Relaxed structures: monolayer BiOBr on Pb(111)

The learned potential PET-MAD placed the sheet on the contact. DFT then relaxed the sheet and the contact's outer planes.

The sheet on a slab of the contact (Bi22Br22O22Pb64), relaxed in r2SCAN+rVV10:
130
Lattice="3.8985 11.6954 0 -11.6954 7.7969 0 0 0 31.7642" pbc="T T F"
Pb 0 0 7.065
Pb -2.924 1.949 7.065
Pb 0.244 3.411 7.065
Pb -5.848 3.898 7.065
Pb -2.68 5.36 7.065
Pb -8.772 5.848 7.065
Pb 0.487 6.822 7.065
Pb -5.604 7.31 7.065
Pb -2.437 8.772 7.065
Pb -8.528 9.259 7.065
Pb 0.731 10.233 7.065
Pb -5.36 10.721 7.065
Pb -2.193 12.183 7.065
Pb -8.284 12.67 7.065
Pb -5.117 14.132 7.065
Pb -8.041 16.081 7.065
Pb -1.787 3.574 9.822
Pb 1.381 5.035 9.822
Pb -4.711 5.523 9.822
Pb -1.543 6.985 9.822
Pb -7.635 7.472 9.822
Pb 1.624 8.447 9.822
Pb -4.467 8.934 9.822
Pb -10.558 9.421 9.822
Pb -1.3 10.396 9.822
Pb -7.391 10.883 9.822
Pb 1.868 11.858 9.822
Pb -4.223 12.345 9.822
Pb -1.056 13.807 9.822
Pb -7.147 14.294 9.822
Pb -3.98 15.756 9.822
Pb -6.904 17.706 9.822
Pb -0.893 1.787 12.807
Pb -3.817 3.736 12.807
Pb -0.65 5.198 12.807
Pb -6.741 5.685 12.807
Pb -3.574 7.147 12.807
Pb -9.665 7.635 12.807
Pb -0.406 8.609 12.807
Pb -6.497 9.096 12.807
Pb 2.761 10.071 12.807
Pb -3.33 10.558 12.807
Pb -9.421 11.046 12.807
Pb -0.162 12.02 12.807
Pb -6.254 12.508 12.807
Pb -3.086 13.969 12.807
Pb -9.178 14.457 12.807
Pb -6.01 15.919 12.807
Pb -2.892 1.963 15.568
Pb 0.282 3.468 15.574
Pb -5.798 3.955 15.575
Pb -2.644 5.367 15.568
Pb -8.708 5.883 15.572
Pb 0.522 6.872 15.571
Pb -5.55 7.377 15.573
Pb -11.657 7.848 15.57
Pb -2.396 8.787 15.571
Pb -8.468 9.283 15.576
Pb 0.762 10.266 15.569
Pb -5.302 10.786 15.57
Pb -2.148 12.219 15.575
Pb -8.233 12.695 15.573
Pb -5.054 14.184 15.57
Pb -7.998 16.118 15.57
Br -2.083 2.393 19.061
Br -5.992 6.282 19.057
Br -2.087 6.294 19.058
Br 1.815 6.29 19.053
Br -9.885 10.19 19.05
Br -5.993 10.18 19.061
Br -2.089 10.19 19.053
Br 1.817 10.188 19.058
Br -5.992 14.083 19.061
Br -2.091 14.083 19.052
Br -5.991 17.986 19.055
Bi -0.138 0.441 20.674
Bi -4.039 4.339 20.674
Bi -0.137 4.34 20.674
Bi -7.938 8.236 20.674
Bi -4.038 8.238 20.674
Bi -0.139 8.238 20.674
Bi -7.939 12.135 20.674
Bi -4.037 12.136 20.674
Bi -0.14 12.136 20.674
Bi -7.937 16.034 20.674
Bi -4.038 16.034 20.674
O -0.139 2.391 21.914
O -5.988 4.338 21.913
O -2.089 4.34 21.913
O -7.937 6.287 21.914
O -4.039 6.288 21.913
O -0.139 6.29 21.913
O -9.886 8.238 21.915
O -5.988 8.236 21.913
O -2.089 8.238 21.913
O 1.809 8.238 21.914
O -7.938 10.186 21.914
O -4.038 10.186 21.913
O -0.14 10.188 21.913
O -9.886 12.136 21.915
O -5.988 12.135 21.914
O -2.089 12.136 21.913
O 1.81 12.137 21.913
O -7.937 14.085 21.915
O -4.038 14.084 21.913
O -0.14 14.085 21.913
O -5.987 16.034 21.915
O -7.936 17.984 21.914
Bi -2.088 2.391 23.17
Bi -5.988 6.289 23.171
Bi -2.089 6.288 23.17
Bi 1.81 6.289 23.172
Bi -9.886 10.186 23.172
Bi -5.988 10.187 23.17
Bi -2.089 10.186 23.171
Bi 1.81 10.188 23.171
Bi -5.988 14.084 23.171
Bi -2.089 14.085 23.171
Bi -5.988 17.982 23.171
Br -0.141 0.441 24.755
Br -4.038 4.339 24.753
Br -0.141 4.34 24.754
Br -7.937 8.236 24.755
Br -4.038 8.237 24.753
Br -0.141 8.238 24.754
Br -7.937 12.135 24.755
Br -4.038 12.135 24.754
Br -0.14 12.136 24.754
Br -7.937 16.034 24.755
Br -4.038 16.033 24.754

The sheet on a slab of the contact (Bi22Br22O22Pb80), relaxed in r2SCAN+rVV10:
146
Lattice="3.8985 11.6954 0 -11.6954 7.7969 0 0 0 34.6293" pbc="T T F"
Pb -0.893 1.787 7.271
Pb -3.817 3.736 7.271
Pb -0.65 5.198 7.271
Pb -6.741 5.685 7.271
Pb -3.574 7.147 7.271
Pb -9.665 7.635 7.271
Pb -0.406 8.609 7.271
Pb -6.497 9.096 7.271
Pb 2.761 10.071 7.271
Pb -3.33 10.558 7.271
Pb -9.421 11.046 7.271
Pb -0.162 12.02 7.271
Pb -6.254 12.508 7.271
Pb -3.086 13.969 7.271
Pb -9.178 14.457 7.271
Pb -6.01 15.919 7.271
Pb 0 0 9.964
Pb -2.924 1.949 9.964
Pb 0.244 3.411 9.964
Pb -5.848 3.898 9.964
Pb -2.68 5.36 9.964
Pb -8.772 5.848 9.964
Pb 0.487 6.822 9.964
Pb -5.604 7.31 9.964
Pb -2.437 8.772 9.964
Pb -8.528 9.259 9.964
Pb 0.731 10.233 9.964
Pb -5.36 10.721 9.964
Pb -2.193 12.183 9.964
Pb -8.284 12.67 9.964
Pb -5.117 14.132 9.964
Pb -8.041 16.081 9.964
Pb -1.787 3.574 12.863
Pb 1.381 5.035 12.863
Pb -4.711 5.523 12.863
Pb -1.543 6.985 12.863
Pb -7.635 7.472 12.863
Pb 1.624 8.447 12.863
Pb -4.467 8.934 12.863
Pb -10.558 9.421 12.863
Pb -1.3 10.396 12.863
Pb -7.391 10.883 12.863
Pb 1.868 11.858 12.863
Pb -4.223 12.345 12.863
Pb -1.056 13.807 12.863
Pb -7.147 14.294 12.863
Pb -3.98 15.756 12.863
Pb -6.904 17.706 12.863
Pb -0.893 1.787 15.721
Pb -3.817 3.736 15.721
Pb -0.65 5.198 15.721
Pb -6.741 5.685 15.721
Pb -3.574 7.147 15.721
Pb -9.665 7.635 15.721
Pb -0.406 8.609 15.721
Pb -6.497 9.096 15.721
Pb 2.761 10.071 15.721
Pb -3.33 10.558 15.721
Pb -9.421 11.046 15.721
Pb -0.162 12.02 15.721
Pb -6.254 12.508 15.721
Pb -3.086 13.969 15.721
Pb -9.178 14.457 15.721
Pb -6.01 15.919 15.721
Pb -2.853 1.936 18.427
Pb 0.319 3.433 18.442
Pb -5.768 3.922 18.437
Pb -2.607 5.34 18.428
Pb -8.684 5.851 18.435
Pb 0.56 6.839 18.438
Pb -5.521 7.342 18.435
Pb -11.619 7.813 18.443
Pb -2.36 8.759 18.432
Pb -8.443 9.255 18.439
Pb 0.802 10.235 18.431
Pb -5.274 10.749 18.432
Pb -2.114 12.188 18.437
Pb -8.203 12.667 18.441
Pb -5.028 14.149 18.432
Pb -7.963 16.086 18.441
Br -2.075 2.397 21.815
Br -5.988 6.281 21.809
Br -2.079 6.298 21.811
Br 1.822 6.291 21.805
Br -9.879 10.192 21.803
Br -5.99 10.18 21.815
Br -2.083 10.194 21.805
Br 1.824 10.191 21.812
Br -5.99 14.084 21.815
Br -2.087 14.085 21.804
Br -5.987 17.988 21.808
Bi -0.132 0.444 23.444
Bi -4.033 4.342 23.443
Bi -0.131 4.342 23.443
Bi -7.934 8.238 23.443
Bi -4.033 8.24 23.443
Bi -0.133 8.24 23.443
Bi -7.934 12.137 23.444
Bi -4.032 12.138 23.443
Bi -0.135 12.138 23.443
Bi -7.932 16.036 23.444
Bi -4.034 16.036 23.443
O -0.133 2.394 24.677
O -5.983 4.341 24.676
O -2.083 4.342 24.675
O -7.932 6.289 24.677
O -4.033 6.29 24.675
O -0.133 6.292 24.676
O -9.88 8.24 24.679
O -5.983 8.239 24.676
O -2.083 8.241 24.675
O 1.815 8.24 24.678
O -7.933 10.188 24.678
O -4.033 10.188 24.676
O -0.134 10.19 24.675
O -9.88 12.139 24.679
O -5.982 12.137 24.677
O -2.084 12.138 24.675
O 1.815 12.139 24.677
O -7.932 14.087 24.678
O -4.033 14.086 24.676
O -0.135 14.088 24.675
O -5.982 16.036 24.678
O -7.931 17.987 24.678
Bi -2.083 2.393 25.935
Bi -5.983 6.291 25.936
Bi -2.083 6.29 25.935
Bi 1.815 6.292 25.938
Bi -9.88 10.189 25.938
Bi -5.983 10.188 25.935
Bi -2.083 10.189 25.936
Bi 1.816 10.191 25.936
Bi -5.983 14.086 25.936
Bi -2.084 14.088 25.936
Bi -5.982 17.984 25.938
Br -0.135 0.444 27.518
Br -4.032 4.342 27.516
Br -0.135 4.343 27.518
Br -7.93 8.239 27.518
Br -4.032 8.239 27.516
Br -0.135 8.241 27.517
Br -7.931 12.138 27.519
Br -4.032 12.137 27.517
Br -0.135 12.139 27.516
Br -7.931 16.037 27.519
Br -4.032 16.035 27.518
